Relaxed structures from a DFT study of Mg on Ru's site at the I1 stacking fault on (0001) in Ru (P63/mmc)

They can include metastable forms and reference structures, such as a clean host or a free molecule. Learned potentials proposed many of the starting structures, and made any amorphous part.

A guest at one site (MgRu131), relaxed in r2SCAN:
132
Lattice="8.1128 -4.6839 0 0 9.3679 0 -1.3521 0.7807 23.4827" pbc="T T T"
Ru 6.769 -3.908 2.103
Ru 2.709 -1.564 2.102
Ru 5.416 -1.566 2.103
Ru 1.358 0.777 2.12
Ru 4.061 0.778 2.102
Ru 6.768 0.777 2.107
Ru 0.008 3.118 2.103
Ru 2.711 3.118 2.1
Ru 5.413 3.119 2.105
Ru 1.358 5.462 2.105
Ru 4.063 5.46 2.107
Ru 0.007 7.803 2.1
Ru 4.062 -2.345 4.241
Ru 6.765 -2.345 4.249
Ru 2.711 -0.004 4.24
Ru 5.414 -0.003 4.241
Ru 1.358 2.34 4.242
Ru 6.766 2.337 4.241
Ru 0.006 4.682 4.24
Ru 2.711 4.682 4.241
Ru 5.413 4.68 4.24
Ru 0.005 9.364 4.242
Ru 4.062 2.339 4.252
Ru 1.358 7.022 4.252
Ru 6.764 -3.905 6.365
Ru 5.417 -1.566 6.381
Ru 1.358 0.777 6.379
Ru 4.065 0.778 6.367
Ru 6.766 0.777 6.376
Ru 0.003 3.121 6.365
Ru 2.712 3.122 6.365
Ru 5.41 3.117 6.382
Ru 1.358 5.466 6.382
Ru 4.062 5.461 6.376
Ru 0.004 7.801 6.365
Ru 2.711 7.8 6.367
Ru 2.716 -0.007 8.448
Ru 1.357 2.352 8.449
Ru -0.006 9.359 8.449
Ru 6.776 -2.351 8.495
Ru 4.061 -2.342 8.48
Ru 5.411 -0.004 8.48
Ru 4.049 2.334 8.495
Ru 6.764 2.341 8.479
Ru 0.007 4.68 8.477
Ru 2.707 4.682 8.479
Ru 5.415 4.68 8.477
Ru 1.355 7.037 8.495
Ru 5.409 -1.561 10.656
Mg 1.352 0.781 10.656
Ru 4.129 0.782 10.659
Ru 6.759 0.778 10.656
Ru 5.409 3.123 10.656
Ru -0.035 3.186 10.654
Ru 2.743 3.19 10.656
Ru 1.352 5.465 10.656
Ru 4.058 5.467 10.656
Ru 6.688 5.463 10.654
Ru -0.039 7.74 10.656
Ru 2.739 7.743 10.659
Ru 5.406 -3.119 12.833
Ru 4.041 -0.772 12.818
Ru 6.756 -0.781 12.833
Ru 5.402 1.565 12.836
Ru 1.349 3.893 12.818
Ru 4.053 3.905 12.834
Ru 6.769 3.911 12.818
Ru -0.003 6.248 12.834
Ru 2.698 6.249 12.836
Ru -0.012 1.568 12.865
Ru 2.711 1.57 12.864
Ru 1.347 8.577 12.864
Ru 2.701 -1.56 14.948
Ru 5.4 -1.556 14.932
Ru 1.346 0.784 14.934
Ru 4.053 0.783 14.948
Ru 6.755 0.784 14.937
Ru -0.007 3.129 14.946
Ru 2.7 3.129 14.948
Ru 5.407 3.128 14.931
Ru 1.347 5.463 14.931
Ru 4.051 5.468 14.937
Ru 6.752 5.467 14.946
Ru -0.007 7.807 14.948
Ru 5.403 -3.119 17.072
Ru 4.052 -0.778 17.064
Ru 6.755 -0.777 17.072
Ru -0.007 1.565 17.073
Ru 2.7 1.566 17.071
Ru 5.404 1.565 17.073
Ru 1.347 3.907 17.061
Ru 4.052 3.908 17.072
Ru 6.755 3.906 17.061
Ru -0.006 6.247 17.072
Ru 2.699 6.247 17.073
Ru 1.346 8.589 17.071
Ru 6.756 -3.9 19.211
Ru 2.696 -1.556 19.209
Ru 5.401 -1.557 19.21
Ru 1.346 0.784 19.192
Ru 4.048 0.785 19.209
Ru 6.754 0.785 19.206
Ru -0.005 3.125 19.211
Ru 2.697 3.127 19.213
Ru 5.404 3.127 19.208
Ru 1.346 5.467 19.208
Ru 4.049 5.468 19.206
Ru -0.007 7.811 19.213
Ru 5.407 -3.122 21.333
Ru 1.35 -0.779 21.338
Ru 4.054 -0.779 21.333
Ru 6.759 -0.779 21.333
Ru -0.001 1.562 21.341
Ru 2.702 1.562 21.338
Ru 5.406 1.562 21.336
Ru 1.351 3.904 21.332
Ru 4.054 3.904 21.334
Ru 6.759 3.904 21.332
Ru -0.002 6.247 21.334
Ru 2.703 6.247 21.336
Ru 2.706 -1.562 23.462
Ru 5.411 -1.563 23.463
Ru -1.349 0.78 23.457
Ru 1.353 0.78 23.454
Ru 4.058 0.78 23.462
Ru 0.002 3.121 23.457
Ru 2.706 3.122 23.463
Ru 5.411 3.122 23.462
Ru -1.35 5.463 23.46
Ru 1.354 5.463 23.462
Ru 4.059 5.464 23.46
Ru 0.002 7.806 23.463

A guest at one site (MgRu131), relaxed in r2SCAN:
132
Lattice="8.1128 -4.6839 0 0 9.3679 0 -1.3521 0.7807 23.4827" pbc="T T T"
Ru 6.77 -3.908 2.114
Ru 2.712 -1.566 2.099
Ru 5.415 -1.565 2.101
Ru 1.359 0.775 2.105
Ru 4.062 0.777 2.114
Ru 6.767 0.777 2.101
Ru 0.006 3.119 2.105
Ru 2.712 3.12 2.105
Ru 5.416 3.119 2.099
Ru 1.361 5.459 2.114
Ru 4.063 5.461 2.1
Ru 0.006 7.802 2.1
Ru 4.061 -2.346 4.24
Ru 6.761 -2.348 4.231
Ru 2.715 -0.008 4.233
Ru 5.412 -0.002 4.248
Ru 4.069 2.337 4.233
Ru 6.767 2.34 4.24
Ru 0.005 4.686 4.231
Ru 2.711 4.686 4.231
Ru 5.416 4.682 4.248
Ru 1.358 7.02 4.248
Ru 0.001 9.361 4.231
Ru 1.359 2.338 4.258
Ru 1.355 0.771 6.336
Ru 0.002 3.122 6.332
Ru 2.714 3.125 6.336
Ru 6.777 -3.901 6.38
Ru 5.41 -1.564 6.372
Ru 4.052 0.783 6.38
Ru 6.764 0.78 6.372
Ru 5.418 3.12 6.372
Ru 1.358 5.449 6.38
Ru 4.065 5.465 6.371
Ru 0.004 7.799 6.371
Ru 2.711 7.8 6.372
Ru 6.736 -2.35 8.484
Ru 4.06 -2.343 8.486
Ru 2.727 -0.025 8.486
Ru 5.413 -0.003 8.48
Ru 4.09 2.335 8.486
Ru 6.764 2.339 8.486
Ru -0.005 4.71 8.484
Ru 2.719 4.712 8.483
Ru 5.413 4.681 8.481
Ru 1.357 7.024 8.481
Ru -0.017 9.341 8.483
Mg 1.356 2.34 8.563
Ru 6.781 -3.895 10.639
Ru 4.04 0.79 10.642
Ru 1.356 5.443 10.639
Ru 5.425 -1.545 10.663
Ru 1.347 0.702 10.726
Ru 6.755 0.758 10.663
Ru 5.391 3.136 10.665
Ru -0.06 3.157 10.728
Ru 2.77 3.166 10.726
Ru 4.058 5.445 10.662
Ru 0.018 7.815 10.662
Ru 2.684 7.815 10.665
Ru 4.054 -0.777 12.832
Ru 6.753 -0.776 12.826
Ru -0.007 1.56 12.829
Ru 2.703 1.562 12.827
Ru 5.404 1.561 12.832
Ru 1.35 3.91 12.829
Ru 4.057 3.908 12.828
Ru 6.756 3.908 12.833
Ru -0.001 6.249 12.833
Ru 2.698 6.247 12.833
Ru 5.405 6.244 12.833
Ru 1.348 8.585 12.828
Ru 6.758 -3.898 14.929
Ru 2.699 -1.558 14.938
Ru 5.403 -1.561 14.934
Ru 1.348 0.788 14.943
Ru 4.047 0.786 14.93
Ru 6.757 0.785 14.934
Ru -0.005 3.126 14.945
Ru 2.696 3.123 14.943
Ru 5.404 3.126 14.938
Ru 1.346 5.464 14.929
Ru 4.051 5.47 14.937
Ru -0.008 7.808 14.937
Ru 5.403 -3.12 17.074
Ru 1.345 -0.778 17.064
Ru 4.052 -0.776 17.07
Ru 6.755 -0.777 17.065
Ru -0.008 1.564 17.07
Ru 2.7 1.564 17.074
Ru 5.402 1.563 17.07
Ru 1.345 3.909 17.07
Ru 4.05 3.908 17.064
Ru 6.753 3.909 17.07
Ru -0.005 6.248 17.074
Ru 2.696 6.249 17.07
Ru 2.697 -1.557 19.206
Ru 5.402 -1.558 19.204
Ru 1.345 0.785 19.206
Ru 4.049 0.785 19.203
Ru 6.754 0.784 19.204
Ru -0.007 3.127 19.214
Ru 2.697 3.127 19.206
Ru 5.401 3.127 19.206
Ru 1.346 5.469 19.203
Ru 4.049 5.469 19.206
Ru 6.753 5.468 19.203
Ru -0.007 7.811 19.206
Ru 5.408 -3.122 21.335
Ru 1.35 -0.778 21.329
Ru 4.054 -0.779 21.333
Ru 6.76 -0.78 21.325
Ru -0.003 1.562 21.328
Ru 2.703 1.562 21.334
Ru 5.406 1.562 21.333
Ru 1.35 3.905 21.328
Ru 4.053 3.904 21.329
Ru 6.758 3.906 21.333
Ru -0.001 6.246 21.335
Ru 2.701 6.247 21.333
Ru 2.706 -1.563 23.459
Ru 5.413 -1.563 23.454
Ru -1.35 0.782 23.453
Ru 1.354 0.781 23.457
Ru 4.056 0.781 23.458
Ru 0.003 3.121 23.474
Ru 2.705 3.121 23.457
Ru 5.411 3.122 23.459
Ru -1.348 5.462 23.454
Ru 1.352 5.462 23.453
Ru 4.06 5.464 23.459
Ru 0.002 7.804 23.459

A guest at one site (MgRu131), relaxed in r2SCAN:
132
Lattice="8.1128 -4.6839 0 0 9.3679 0 -1.3521 0.7807 23.4827" pbc="T T T"
Ru 5.417 -1.566 2.107
Ru 1.359 0.777 2.12
Ru 4.071 0.78 2.096
Ru 6.768 0.776 2.1
Ru 0.001 3.125 2.096
Ru 2.718 3.124 2.093
Ru 5.413 3.118 2.106
Ru 1.359 5.463 2.106
Ru 4.064 5.46 2.1
Ru 6.759 5.463 2.096
Ru 0.005 7.794 2.093
Ru 2.713 7.794 2.096
Ru 4.065 -2.345 4.242
Ru 2.723 -0.011 4.19
Ru 5.415 -0.006 4.242
Ru 6.763 2.338 4.241
Ru 1.359 2.354 4.189
Ru 0.007 4.683 4.241
Ru 2.709 4.683 4.241
Ru 5.413 4.678 4.241
Ru -0.007 9.356 4.189
Ru 6.773 -2.349 4.252
Ru 4.054 2.336 4.252
Ru 1.356 7.031 4.252
Ru 5.412 -1.563 6.381
Mg 1.358 0.777 6.362
Ru 4.088 0.781 6.383
Ru 6.766 0.777 6.381
Ru -0.01 3.139 6.381
Ru 2.727 3.139 6.381
Ru 5.417 3.12 6.38
Ru 1.358 5.458 6.38
Ru 4.062 5.462 6.381
Ru 6.742 5.465 6.381
Ru -0.003 7.779 6.381
Ru 2.72 7.779 6.383
Ru 4.066 -2.344 8.493
Ru 6.769 -2.347 8.482
Ru 2.71 -0.004 8.54
Ru 5.415 -0.007 8.493
Ru 1.358 2.346 8.539
Ru 4.056 2.338 8.481
Ru 6.761 2.339 8.492
Ru 0.006 4.685 8.492
Ru 2.707 4.685 8.492
Ru 5.41 4.678 8.492
Ru 1.355 7.029 8.481
Ru 0 9.361 8.539
Ru 1.351 0.781 10.636
Ru 2.718 -1.56 10.668
Ru 5.403 -1.558 10.658
Ru 4.062 0.768 10.668
Ru 6.761 0.782 10.665
Ru 0.008 3.138 10.67
Ru 2.697 3.136 10.671
Ru 5.414 3.127 10.655
Ru 6.751 5.45 10.67
Ru 1.351 5.458 10.655
Ru 4.056 5.463 10.665
Ru -0.016 7.806 10.671
Ru 5.405 -3.12 12.83
Ru 1.348 -0.779 12.836
Ru 4.052 -0.778 12.831
Ru 6.757 -0.778 12.83
Ru -0.006 1.565 12.836
Ru 2.701 1.564 12.836
Ru 5.404 1.565 12.831
Ru 1.349 3.905 12.831
Ru 4.054 3.905 12.831
Ru 6.758 3.905 12.831
Ru -0.003 6.247 12.831
Ru 2.699 6.247 12.831
Ru 6.756 -3.898 14.939
Ru 2.697 -1.558 14.939
Ru 5.405 -1.559 14.937
Ru 1.345 0.785 14.931
Ru 4.05 0.785 14.939
Ru 6.755 0.784 14.937
Ru -0.007 3.123 14.939
Ru 2.699 3.125 14.941
Ru 5.402 3.125 14.936
Ru 1.347 5.469 14.936
Ru 4.05 5.468 14.937
Ru -0.005 7.81 14.941
Ru 5.402 -3.12 17.067
Ru 1.346 -0.776 17.069
Ru 4.051 -0.778 17.065
Ru 6.755 -0.777 17.067
Ru -0.003 1.563 17.077
Ru 2.697 1.564 17.069
Ru 5.404 1.564 17.067
Ru 1.346 3.907 17.064
Ru 4.05 3.907 17.067
Ru 6.754 3.906 17.064
Ru -0.007 6.249 17.067
Ru 2.7 6.248 17.067
Ru 6.756 -3.899 19.201
Ru 2.697 -1.557 19.204
Ru 5.402 -1.557 19.204
Ru 1.345 0.785 19.198
Ru 4.049 0.785 19.204
Ru 6.754 0.785 19.204
Ru -0.006 3.125 19.201
Ru 2.698 3.126 19.206
Ru 5.402 3.126 19.202
Ru 1.346 5.469 19.202
Ru 4.05 5.468 19.204
Ru -0.006 7.81 19.206
Ru 5.407 -3.122 21.326
Ru 1.349 -0.777 21.328
Ru 4.055 -0.78 21.33
Ru 6.76 -0.78 21.326
Ru -0.002 1.562 21.344
Ru 2.7 1.562 21.328
Ru 5.407 1.562 21.332
Ru 1.35 3.904 21.326
Ru 4.053 3.905 21.331
Ru 6.759 3.905 21.326
Ru -0.003 6.247 21.331
Ru 2.702 6.246 21.332
Ru 2.707 -1.563 23.455
Ru 5.412 -1.563 23.463
Ru -1.351 0.78 23.458
Ru 1.354 0.779 23.458
Ru 4.059 0.779 23.455
Ru 0.002 3.122 23.458
Ru 2.705 3.12 23.464
Ru 5.41 3.12 23.455
Ru -1.351 5.464 23.455
Ru 1.355 5.465 23.455
Ru 4.058 5.463 23.455
Ru 0.003 7.807 23.464

A guest at one site (MgRu131), relaxed in r2SCAN:
132
Lattice="8.1128 -4.6839 0 0 9.3679 0 -1.3521 0.7807 23.4827" pbc="T T T"
Ru 5.414 -1.565 2.107
Mg 1.36 0.776 2.116
Ru 4.096 0.781 2.109
Ru 6.768 0.776 2.108
Ru -0.011 3.142 2.107
Ru 2.733 3.144 2.108
Ru 5.419 3.119 2.107
Ru 1.36 5.458 2.107
Ru 4.064 5.46 2.108
Ru 6.738 5.465 2.107
Ru -0.004 7.771 2.108
Ru 2.724 7.773 2.109
Ru 6.775 -2.35 4.241
Ru 4.054 2.334 4.241
Ru 1.357 7.032 4.241
Ru 4.066 -2.345 4.255
Ru 2.724 -0.011 4.302
Ru 5.416 -0.007 4.255
Ru 6.765 2.338 4.254
Ru 1.36 2.354 4.3
Ru 0.009 4.682 4.255
Ru 2.709 4.682 4.254
Ru 5.415 4.677 4.255
Ru -0.006 9.355 4.3
Ru 6.761 -3.903 6.393
Ru 5.418 -1.567 6.38
Ru 1.357 0.778 6.373
Ru 4.069 0.782 6.394
Ru 6.767 0.777 6.387
Ru 0 3.122 6.393
Ru 2.717 3.121 6.396
Ru 5.412 3.118 6.378
Ru 1.358 5.464 6.378
Ru 4.063 5.461 6.387
Ru 0.008 7.796 6.396
Ru 2.71 7.795 6.394
Ru 4.062 -2.344 8.492
Ru 6.766 -2.345 8.486
Ru 2.709 -0.002 8.492
Ru 5.413 -0.003 8.492
Ru 1.356 2.342 8.493
Ru 4.061 2.34 8.484
Ru 6.765 2.339 8.492
Ru 0.005 4.682 8.493
Ru 2.709 4.682 8.492
Ru 5.412 4.681 8.493
Ru 1.356 7.023 8.484
Ru 0.002 9.365 8.493
Ru 1.355 0.779 10.641
Ru 2.704 -1.557 10.664
Ru 5.411 -1.563 10.663
Ru 4.052 0.779 10.664
Ru 6.762 0.78 10.656
Ru 0.002 3.127 10.665
Ru 2.703 3.122 10.669
Ru 5.409 3.126 10.659
Ru 1.35 5.463 10.659
Ru 4.057 5.464 10.656
Ru 6.758 5.461 10.665
Ru 0 7.809 10.669
Ru 5.404 -3.121 12.827
Ru 4.053 -0.779 12.826
Ru 6.757 -0.778 12.827
Ru -0.003 1.563 12.834
Ru 2.699 1.565 12.828
Ru 5.404 1.563 12.828
Ru 1.349 3.906 12.826
Ru 4.051 3.906 12.828
Ru 6.757 3.904 12.826
Ru -0.005 6.249 12.828
Ru 2.701 6.249 12.828
Ru 1.346 8.59 12.828
Ru 6.756 -3.899 14.928
Ru 2.697 -1.558 14.932
Ru 5.402 -1.558 14.933
Ru 1.344 0.785 14.926
Ru 4.05 0.785 14.932
Ru 6.754 0.784 14.932
Ru -0.006 3.124 14.928
Ru 2.697 3.125 14.935
Ru 5.402 3.125 14.931
Ru 1.347 5.469 14.931
Ru 4.05 5.469 14.932
Ru -0.006 7.811 14.935
Ru 5.403 -3.119 17.059
Ru 1.344 -0.775 17.059
Ru 4.051 -0.777 17.06
Ru 6.755 -0.778 17.059
Ru -0.006 1.565 17.08
Ru 2.695 1.565 17.059
Ru 5.402 1.565 17.065
Ru 1.346 3.906 17.056
Ru 4.048 3.907 17.062
Ru 6.755 3.908 17.056
Ru 2.698 6.249 17.065
Ru -0.007 6.25 17.062
Ru 2.697 -1.558 19.197
Ru 5.401 -1.557 19.207
Ru 1.346 0.784 19.2
Ru 4.05 0.785 19.197
Ru 6.753 0.786 19.197
Ru -0.007 3.128 19.2
Ru 2.696 3.126 19.209
Ru 5.401 3.126 19.197
Ru 1.346 5.47 19.197
Ru 4.048 5.469 19.197
Ru 6.753 5.468 19.2
Ru -0.007 7.812 19.209
Ru 4.055 -0.78 21.334
Ru 6.754 -0.774 21.319
Ru -0.003 1.563 21.341
Ru 2.708 1.566 21.32
Ru 5.407 1.562 21.327
Ru 1.356 3.909 21.318
Ru 4.052 3.903 21.334
Ru 6.758 3.897 21.318
Ru -0.003 6.249 21.334
Ru 2.702 6.246 21.327
Ru 5.4 6.248 21.319
Ru 1.35 8.582 21.32
Ru 1.364 0.774 23.41
Ru 0.003 3.134 23.411
Ru 6.752 5.456 23.411
Ru 2.709 -1.562 23.454
Ru 5.419 -1.567 23.466
Ru 4.059 0.777 23.454
Ru 2.698 3.117 23.467
Ru 5.408 3.121 23.454
Ru -1.349 5.466 23.454
Ru 1.353 5.466 23.454
Ru 4.057 5.461 23.454
Ru 0.002 7.815 23.467

A guest at one site (MgRu131), relaxed in r2SCAN:
132
Lattice="8.1128 -4.6839 0 0 9.3679 0 -1.3521 0.7807 23.4827" pbc="T T T"
Ru 2.705 -1.562 2.102
Ru 5.413 -1.567 2.114
Ru 4.065 0.779 2.115
Ru 6.77 0.774 2.115
Ru 0.008 3.11 2.102
Ru 2.714 3.118 2.115
Ru 5.423 3.122 2.102
Ru 1.357 5.458 2.115
Ru 4.063 5.464 2.114
Ru 6.756 -3.901 2.163
Ru 1.371 0.785 2.163
Ru 0.006 7.788 2.163
Ru 4.061 -2.345 4.249
Ru 0.007 -0.004 4.236
Ru 4.065 2.339 4.247
Ru 0.007 4.678 4.247
Ru 6.766 -2.338 4.261
Ru 2.719 -0.006 4.262
Ru 5.414 -0.003 4.254
Ru 1.36 2.346 4.263
Ru 6.761 2.333 4.263
Ru 2.71 4.681 4.254
Ru 5.408 4.678 4.261
Ru 1.365 7.016 4.262
Ru 6.767 -3.907 6.384
Ru 2.711 -1.565 6.379
Ru 5.415 -1.564 6.386
Ru 1.359 0.777 6.383
Ru 4.064 0.777 6.387
Ru 6.766 0.776 6.387
Ru 0.006 3.118 6.377
Ru 2.711 3.121 6.387
Ru 5.416 3.119 6.377
Ru 1.36 5.46 6.387
Ru 4.062 5.46 6.386
Ru 0.007 7.802 6.383
Ru 4.06 -2.344 8.491
Ru 6.767 -2.347 8.492
Ru 0.004 -0.003 8.476
Ru 2.708 -0.001 8.492
Ru 5.413 -0.003 8.489
Ru 1.356 2.339 8.493
Ru 4.063 2.34 8.49
Ru 6.765 2.34 8.493
Ru 0.005 4.68 8.49
Ru 2.709 4.681 8.489
Ru 5.416 4.681 8.492
Ru 1.355 7.023 8.492
Ru 6.759 -3.902 10.673
Ru 2.707 -1.563 10.655
Ru 5.407 -1.565 10.656
Ru 1.354 0.786 10.661
Ru 4.054 0.781 10.657
Ru 6.762 0.787 10.656
Ru 0.004 3.121 10.656
Ru 2.7 3.119 10.656
Ru 5.412 3.12 10.656
Ru 1.35 5.466 10.657
Ru 4.059 5.468 10.656
Ru -0.004 7.802 10.661
Ru 5.407 -3.122 12.821
Ru 1.348 -0.778 12.825
Ru 4.052 -0.778 12.826
Ru 6.757 -0.777 12.827
Ru -0.004 1.564 12.822
Ru 2.699 1.563 12.824
Ru 5.404 1.563 12.826
Ru 1.348 3.906 12.826
Ru 4.051 3.905 12.827
Ru 6.756 3.905 12.822
Ru -0.004 6.249 12.824
Ru 2.7 6.248 12.826
Ru 6.755 -3.9 14.944
Ru 2.696 -1.557 14.929
Ru 5.404 -1.559 14.925
Ru 1.344 0.783 14.927
Ru 4.051 0.784 14.931
Ru 6.755 0.783 14.93
Ru -0.007 3.125 14.926
Ru 2.7 3.127 14.93
Ru 5.403 3.128 14.926
Ru 1.346 5.468 14.931
Ru 4.052 5.467 14.925
Ru -0.006 7.812 14.927
Ru 5.401 -3.118 17.062
Ru 1.345 -0.777 17.068
Ru 4.05 -0.777 17.059
Ru 6.755 -0.779 17.069
Ru -0.004 1.566 17.062
Ru 2.698 1.565 17.058
Ru 5.402 1.564 17.058
Ru 1.346 3.908 17.058
Ru 4.052 3.908 17.069
Ru 6.755 3.904 17.062
Ru -0.006 6.249 17.058
Ru 2.698 6.248 17.059
Ru 6.754 -3.899 19.213
Ru 2.694 -1.556 19.205
Ru 5.4 -1.549 19.191
Ru 1.352 0.781 19.191
Ru 4.049 0.785 19.197
Ru 6.753 0.782 19.205
Ru -0.006 3.135 19.19
Ru 2.699 3.128 19.205
Ru 5.395 3.122 19.19
Ru 1.344 5.469 19.197
Ru 4.041 5.465 19.191
Ru 0 7.806 19.191
Ru 5.397 -3.116 21.28
Ru 1.341 -0.774 21.34
Ru 4.05 -0.778 21.327
Ru 6.759 -0.789 21.339
Ru 0.007 1.571 21.28
Ru 2.703 1.565 21.327
Ru 5.406 1.56 21.326
Ru 1.352 3.906 21.326
Ru 4.063 3.908 21.339
Ru 6.756 3.892 21.28
Ru -0.004 6.245 21.327
Ru 2.699 6.25 21.327
Ru 2.708 -1.563 23.462
Ru 5.399 -1.535 23.46
Mg -1.35 0.779 23.467
Ru 1.382 0.777 23.463
Ru 4.058 0.78 23.462
Ru 0.012 3.15 23.462
Ru 2.704 3.121 23.461
Ru 5.391 3.099 23.462
Ru -1.351 5.466 23.461
Ru 1.353 5.464 23.462
Ru 4.029 5.459 23.46
Ru 0.018 7.783 23.463
